Relaxed surfaces of Dy6HgSi2 (Immm)

Miller indices refer to the conventional cell with roughly a = 9.6 Å, b = 9.6 Å, c = 10.2 Å. A slab's termination, or an adsorbate's site, needn't be the most stable one. Unless it was free, the lattice is the bulk crystal's, which may come from another functional.

A (101) slab (24 Dy, 4 Hg and 8 Si atoms), relaxed in r2SCAN+rVV10 with the first 13 atoms held:
36
Lattice="8.4133 0 0 3.0386 7.8454 0 0 0 28.3808" pbc="T T F"
Dy 4.935 1.088 12.85
Dy 2.797 4.209 12.85
Dy 7.792 3.267 13.009
Dy 5.861 6.086 13.009
Si 8.772 6.01 13.783
Dy 11.124 7.621 13.773
Hg 2.332 1.597 14.597
Dy 4.991 3.419 15.422
Si 7.343 5.031 15.412
Dy 10.255 4.954 16.186
Dy 8.324 7.773 16.186
Dy 8.142 2.107 16.345
Dy 4.905 6.832 16.345
Hg 8.678 5.945 8.183
Dy 11.189 7.665 8.439
Si 2.084 1.428 8.503
Dy 4.91 1.192 9.24
Dy 2.885 4.148 9.24
Dy 7.957 3.077 9.279
Dy 5.743 6.309 9.279
Hg 5.38 3.686 11.032
Dy 8.87 6.077 10.98
Si 7.316 0.841 11.094
Si 3.427 6.519 11.094
Dy 1.815 1.244 11.303
Dy 2.86 1.959 17.854
Si 5.766 2.354 18.082
Si 4.277 4.527 18.082
Dy 7.242 4.962 18.238
Hg 10.604 7.264 18.217
Dy 5.079 0.151 19.933
Dy 8.175 1.945 19.858
Dy 1.975 4.681 19.933
Dy 4.766 6.921 19.858
Si 2.617 1.793 20.684
Dy 4.988 3.417 20.679

A (110) slab (24 Dy, 4 Hg and 8 Si atoms), relaxed in r2SCAN+rVV10 with the first 14 atoms held:
36
Lattice="8.4133 0 0 -2.3332 8.0833 0 0 0 28.7872" pbc="T T F"
Si 4.982 2.581 11.963
Dy -0.516 2.62 12.408
Dy 3.419 7.852 12.408
Dy 2.601 1.237 13.057
Dy 5.613 5.241 13.057
Dy 0.619 5.863 13.781
Hg 8.412 0.001 14.394
Hg 3.039 4.043 14.394
Dy 5.458 2.223 15.006
Dy 0.464 2.845 15.731
Dy 3.476 6.849 15.731
Dy 2.658 0.233 16.38
Dy 6.593 5.465 16.38
Si 1.095 5.504 16.825
Hg -2.25 8.021 7.921
Dy 0.128 6.232 8.418
Dy 0.381 2.796 9.058
Dy 3.5 6.942 9.058
Dy 3.535 1.367 9.617
Dy 5.747 4.308 9.617
Si 6.421 1.498 10.118
Dy -1.825 7.701 10.773
Si -0.357 5.104 11.05
Si 1.078 7.011 11.05
Dy 2.563 4.4 11.347
Dy 3.506 3.691 17.483
Si 5 1.071 17.751
Si 6.438 2.983 17.751
Dy 7.895 0.39 18.073
Si -0.37 6.606 18.614
Dy 0.346 3.804 19.178
Dy 2.521 6.696 19.178
Dy 2.531 1.054 19.83
Dy 5.769 5.36 19.83
Dy 5.886 1.901 20.416
Hg 3.348 3.81 20.475

A (111) slab (48 Dy, 8 Hg and 16 Si atoms), relaxed in r2SCAN+rVV10:
72
Lattice="13.4472 0 0 6.7218 12.1455 0 0 0 25.2895" pbc="T T F"
Dy 15.366 6.805 7.805
Si 9 10.842 7.786
Si 16.85 9.187 7.915
Dy 9.694 4.481 8.055
Dy 6.066 10.492 8.069
Dy 4.624 0.41 8.175
Dy 1.34 1.407 8.166
Dy 8.086 1.414 8.175
Dy 8.719 8.042 8.371
Hg 6.689 4.282 8.593
Dy 14.038 10.074 8.593
Dy 5.363 7.098 8.713
Hg 13.5 4.206 8.807
Dy 12.108 7.128 8.887
Dy 3.623 3.838 9.017
Dy 11.44 1.65 9.117
Si 10.884 9.807 9.068
Si 16.778 11.251 9.085
Si 3.314 1.309 10.547
Si 9.127 2.863 10.478
Dy 8.607 10.963 10.621
Dy 16.491 8.745 10.778
Dy 8.065 5.636 10.923
Dy 6.096 2.493 10.96
Dy 14.815 5.628 11.016
Dy 11.412 4.612 11.104
Hg 6.692 8.433 11.245
Hg 13.46 8.566 11.265
Dy 8.651 0.088 11.37
Dy 12.039 11.209 11.385
Dy 14.043 2.161 11.543
Dy 18.772 11.317 11.495
Dy 10.377 8.111 11.738
Si 3.374 3.288 11.891
Dy 4.77 5.762 11.891
Si 10.946 1.846 11.985
Si 15.95 7.067 13.305
Dy 8.68 3.151 13.399
Si 10.075 5.626 13.398
Dy 3.072 0.803 13.551
Dy 12.853 6.752 13.746
Dy 14.846 9.741 13.794
Dy 18.245 8.825 13.919
Dy 8.132 9.85 13.904
Hg 13.436 0.347 14.024
Hg 6.757 0.48 14.045
Dy 15.485 4.301 14.186
Dy 12.082 3.285 14.273
Dy 7.353 6.42 14.33
Dy 5.384 3.277 14.366
Dy 10.405 0.168 14.511
Si 10.135 7.604 14.743
Dy 11.564 10.096 14.669
Si 4.322 6.05 14.812
Dy 15.457 7.263 16.172
Si 16.84 9.808 16.205
Si 9.287 11.252 16.221
Dy 9.826 5.075 16.272
Dy 1.341 1.785 16.403
Hg 13.396 4.707 16.482
Dy 8.086 1.815 16.577
Hg 6.76 4.631 16.696
Dy 6.132 10.985 16.696
Dy 4.73 0.871 16.919
Dy 5.363 7.499 17.114
Dy 12.109 7.506 17.123
Dy 8.825 8.503 17.115
Dy 3.755 4.432 17.234
Dy 14.105 10.566 17.22
Si 16.768 11.871 17.375
Dy 11.53 2.108 17.484
Si 11.171 10.217 17.504

A (114) slab (60 Dy, 10 Hg and 20 Si atoms), relaxed in r2SCAN+rVV10:
90
Lattice="13.4472 0 0 6.7199 14.3668 0 0 0 26.9393" pbc="T T F"
Dy 7.181 4.691 7.78
Dy 18.276 13.657 7.856
Si 4.406 3.891 8.073
Dy 15.603 11.188 8.401
Dy 5.442 10.247 8.451
Dy 12.129 10.274 8.513
Dy 9.563 2.249 8.629
Si 9.888 5.186 8.609
Dy 4.694 6.756 8.704
Si 10.24 12.504 8.82
Dy 3.412 1.151 8.862
Hg 13.456 1.515 9.065
Hg 6.517 2 9.087
Dy 8.186 7.718 9.177
Dy 14.799 7.843 9.221
Si 15.896 13.828 9.524
Dy 15.435 4.275 9.611
Dy 12.905 13.383 9.704
Dy 7.393 12.777 9.918
Dy 11.401 7.209 10.031
Si 17.689 12.161 10.22
Dy 12.069 3.975 10.503
Dy 5.235 4.014 10.821
Dy 9.77 10.41 10.884
Si 10.112 13.437 11.003
Dy 11.407 0.568 11.134
Dy 8.65 4.754 11.125
Si 3.328 6.342 11.13
Hg 13.497 9.796 11.196
Hg 6.774 9.931 11.156
Dy 17.069 9.318 11.298
Dy 8.029 1.346 11.651
Dy 1.342 1.472 11.659
Si 9.158 7.554 11.93
Dy 6.115 7.102 12.08
Dy 15.379 12.286 12.05
Dy 14.053 6.426 12.326
Dy 4.719 1.064 12.477
Si 11.003 5.813 12.563
Dy 18.81 12.011 12.883
Dy 12.066 12.056 12.978
Dy 2.967 4.166 13.297
Si 3.397 7.159 13.378
Hg 6.724 3.561 13.47
Hg 13.447 3.561 13.47
Dy 11.465 8.623 13.474
Dy 8.702 12.865 13.465
Dy 10.48 2.955 13.642
Si 16.771 14.329 13.561
Dy 8.101 9.432 13.961
Dy 14.804 9.477 14.056
Si 2.445 1.308 14.376
Dy 8.728 6.057 14.462
Dy 12.841 0.696 14.614
Dy 7.332 0.019 14.859
Dy 4.788 9.202 14.889
Si 11.009 13.934 15.009
Dy 12.105 5.649 15.28
Dy 5.418 5.775 15.289
Dy 16.546 12.17 15.641
Hg 6.67 11.692 15.744
Si 10.12 0.779 15.809
Dy 4.797 2.367 15.814
Dy 15.487 6.553 15.806
Hg 13.393 11.557 15.783
Si 10.055 8.051 15.936
Dy 8.212 3.107 16.118
Dy 10.397 11.078 16.055
Dy 14.825 3.146 16.437
Si 15.926 9.327 16.72
Dy 8.766 14.279 16.908
Dy 12.774 8.711 17.021
Dy 7.262 8.104 17.236
Dy 11.459 2.846 17.328
Si 4.271 7.66 17.416
Dy 18.815 13.645 17.719
Dy 11.981 13.77 17.763
Hg 6.93 5.121 17.853
Hg 13.439 5.606 17.874
Dy 10.035 5.97 18.078
Si 9.927 8.983 18.119
Dy 8.753 0.365 18.235
Si 3.559 1.935 18.33
Dy 3.884 4.872 18.311
Dy 8.038 11.214 18.426
Dy 18.012 10.3 18.539
Dy 14.725 11.241 18.488
Si 9.042 3.23 18.866
Dy 15.338 7.831 19.083
Dy 6.266 2.43 19.16

A (110) slab (24 Dy, 4 Hg and 8 Si atoms), relaxed in r2SCAN+rVV10 with the first 13 atoms held:
36
Lattice="8.4133 0 0 -2.3332 8.0833 0 0 0 28.1746" pbc="T T F"
Si -0.393 6.624 11.963
Dy 0.378 3.812 12.408
Dy 2.523 6.663 12.408
Dy 2.572 1.2 13.057
Dy 5.64 5.279 13.057
Dy 5.99 1.822 13.781
Hg 8.41 0.002 14.394
Hg 3.037 4.044 14.394
Dy 0.084 6.265 15.006
Dy 0.434 2.808 15.731
Dy 3.502 6.887 15.731
Dy 3.551 1.424 16.38
Dy 5.696 4.276 16.38
Hg 3.231 3.898 7.916
Hg 8.128 0.215 8.349
Dy 5.605 2.112 8.356
Dy 0.487 2.996 8.982
Dy 3.336 6.785 8.982
Dy 2.694 0.288 9.599
Dy 6.551 5.415 9.599
Si 1.022 5.559 10.172
Dy 3.565 3.647 10.772
Si 5.019 1.059 11.043
Si 6.454 2.967 11.043
Dy 7.95 0.348 11.304
Si 6.463 1.467 16.853
Dy -1.868 7.733 17.445
Si -0.384 5.119 17.749
Si 1.055 7.033 17.749
Dy 2.542 4.416 18.104
Si 4.979 2.583 18.674
Dy -0.53 2.677 19.166
Dy 3.362 7.85 19.166
Dy 2.658 1.249 19.752
Dy 5.617 5.183 19.752
Dy 0.661 5.831 20.365

A (100) slab (36 Dy, 6 Hg and 12 Si atoms), relaxed in r2SCAN+rVV10:
54
Lattice="9.5099 0 0 0 10.1147 0 0 0 29.2064" pbc="T T F"
Dy 1.816 0 8.003
Dy 7.694 0 8.003
Dy 0 3.179 7.988
Dy 0 6.936 7.988
Dy 2.88 2.639 9.756
Dy 6.63 2.639 9.756
Dy 2.88 7.476 9.756
Dy 6.63 7.476 9.756
Si 0 1.188 9.933
Si 1.247 5.057 9.879
Si 8.263 5.057 9.879
Si 0 8.926 9.933
Hg 4.755 0 9.982
Hg 4.755 5.057 10.021
Dy 0 3.263 11.828
Dy 0 6.851 11.828
Dy 1.762 0 11.985
Dy 7.748 0 11.985
Dy 3.01 5.057 12.465
Dy 6.5 5.057 12.465
Dy 4.755 1.832 12.636
Dy 4.755 8.282 12.636
Hg 0 0 14.603
Si 3.468 0 14.603
Si 6.042 0 14.603
Dy 1.894 2.468 14.603
Dy 7.616 2.468 14.603
Si 4.755 3.874 14.603
Hg 0 5.057 14.603
Si 4.755 6.241 14.603
Dy 1.894 7.646 14.603
Dy 7.616 7.646 14.603
Dy 4.755 1.832 16.571
Dy 4.755 8.282 16.571
Dy 3.01 5.057 16.741
Dy 6.5 5.057 16.741
Dy 1.762 0 17.221
Dy 7.748 0 17.221
Dy 0 3.263 17.378
Dy 0 6.851 17.378
Hg 4.755 0 19.225
Hg 4.755 5.057 19.185
Si 0 1.188 19.273
Si 1.247 5.057 19.327
Si 8.263 5.057 19.327
Si 0 8.926 19.273
Dy 2.88 2.639 19.45
Dy 6.63 2.639 19.45
Dy 2.88 7.476 19.45
Dy 6.63 7.476 19.45
Dy 1.816 0 21.203
Dy 7.694 0 21.203
Dy 0 3.179 21.218
Dy 0 6.936 21.218

A (112) slab (36 Dy, 6 Hg and 12 Si atoms), relaxed in r2SCAN+rVV10 with the first 23 atoms held:
54
Lattice="8.4133 0 0 0.0029 13.4472 0 0 0 27.4276" pbc="T T F"
Si 2.695 3.364 11.547
Dy 5.133 5.389 11.674
Dy 5.107 12.112 11.712
Dy 4.154 8.712 11.898
Si 1.238 9.157 11.937
Dy 1.715 6.113 12.296
Dy 2.247 0.615 12.697
Si 2.726 11.019 13.056
Dy 8.224 11.464 13.096
Dy 7.241 1.34 13.319
Dy 7.271 8.063 13.282
Si 1.266 3.364 13.447
Dy 4.178 3.031 14.149
Dy 7.327 4.74 14.286
Hg 4.666 0.003 14.518
Hg 4.668 6.726 14.518
Dy 2.009 8.712 14.749
Dy 5.158 10.422 14.886
Si 8.07 10.088 15.588
Dy 2.095 12.113 15.716
Dy 2.065 5.389 15.753
Dy 1.112 1.989 15.939
Si 6.61 2.434 15.979
Dy 8.096 5.56 7.926
Dy 7.254 2.027 7.982
Si 4.458 2.216 8.014
Dy 5.092 12.828 8.475
Dy 5.188 7.282 8.749
Si 5.771 4.245 8.957
Dy 2.868 4.622 8.971
Dy 1.885 8.132 9.262
Si 4.419 10.105 9.328
Dy 2.029 1.373 9.352
Dy 7.264 9.832 10.088
Dy 1.988 11.458 10.259
Hg 7.728 0.021 10.427
Hg 7.6 6.795 10.598
Dy 5.079 1.99 10.806
Dy 8.226 3.719 10.826
Dy 7.09 12.832 16.484
Dy 7.529 7.325 16.684
Si 8.084 4.314 17.116
Dy 5.132 4.742 17.13
Dy 4.229 1.428 17.44
Si 6.546 9.993 17.465
Dy 4.187 8.067 17.583
Dy 0.977 9.951 18.182
Hg 1.504 13.422 18.203
Dy 4.315 11.538 18.319
Hg 1.523 6.836 18.359
Dy 7.358 2.026 18.83
Dy 2.135 3.929 18.956
Si 4.992 3.386 19.57
Dy 7.184 5.408 19.594

A (012) slab (60 Dy, 10 Hg and 20 Si atoms), relaxed in r2SCAN+rVV10 with the first 28 atoms held:
90
Lattice="9.5073 0 0 0 21.5421 0 0 0 25.8848" pbc="T T F"
Hg 4.754 1.824 11.517
Hg 4.754 12.595 11.517
Si 0 13.757 12.135
Dy 2.808 6.86 12.174
Dy 6.699 6.86 12.174
Dy 2.18 3.332 12.319
Dy 7.328 3.332 12.319
Dy 0 8.89 12.384
Dy 0 19.639 12.426
Si 0 1.266 12.567
Si 4.754 17.351 12.7
Dy 4.754 20.52 12.841
Dy 4.754 9.727 12.882
Dy 2.574 15.285 12.947
Dy 6.933 15.285 12.947
Si 4.754 4.859 13.131
Dy 1.945 11.757 13.092
Dy 7.562 11.757 13.092
Hg 0 6.022 13.75
Hg 0 16.793 13.75
Dy 1.945 0.287 14.407
Dy 7.562 0.287 14.407
Si 4.754 7.184 14.368
Dy 4.754 2.317 14.617
Dy 2.574 18.301 14.552
Dy 6.933 18.301 14.552
Dy 4.754 13.066 14.658
Si 4.754 16.235 14.799
Si 0 5.694 7.83
Dy 2.487 16.037 7.829
Dy 7.021 16.037 7.829
Dy 2.882 19.88 7.801
Dy 6.625 19.88 7.801
Dy 0 0.591 8.033
Dy 0 11.403 8.041
Si 0 14.499 8.06
Si 4.754 9.126 8.273
Dy 4.754 1.287 8.424
Dy 2.665 6.938 8.386
Dy 6.843 6.938 8.386
Dy 4.754 12.259 8.412
Si 4.754 17.786 8.488
Dy 1.815 3.507 8.556
Dy 7.692 3.507 8.556
Hg 0 8.347 9.283
Hg 0 19.401 9.393
Si 4.754 20.359 9.925
Dy 1.912 13.452 9.953
Dy 7.596 13.452 9.953
Dy 2.573 9.954 10.065
Dy 6.934 9.954 10.065
Dy 4.754 4.603 10.229
Dy 4.754 15.349 10.227
Si 4.754 7.849 10.315
Si 0 2.377 10.423
Dy 0 16.295 10.491
Dy 2.161 0.297 10.681
Dy 7.346 0.297 10.681
Dy 0 5.533 10.671
Dy 2.826 18.266 10.808
Dy 6.681 18.266 10.808
Si 0 11.463 10.903
Dy 0 3.157 14.952
Si 0 10.799 14.963
Dy 0 13.963 15.027
Dy 2.193 8.714 15.196
Dy 7.315 8.714 15.196
Si 0 19.777 15.333
Dy 2.832 5.156 15.373
Dy 6.675 5.156 15.373
Hg 4.754 10.306 16.013
Hg 4.754 20.973 16.016
Si 0 0.7 16.713
Dy 2.917 15.166 16.74
Dy 6.59 15.166 16.74
Dy 0 17.237 16.826
Dy 0 6.616 16.872
Si 0 9.542 16.986
Dy 2.064 11.736 16.958
Dy 7.443 11.736 16.958
Dy 4.754 18.12 17.147
Si 4.754 4.069 17.168
Dy 4.754 7.257 17.222
Dy 2.598 2.199 17.368
Dy 6.909 2.199 17.368
Si 4.754 12.992 17.465
Dy 1.824 20.162 17.496
Dy 7.684 20.162 17.496
Hg 0 3.766 17.721
Hg 0 14.174 17.781
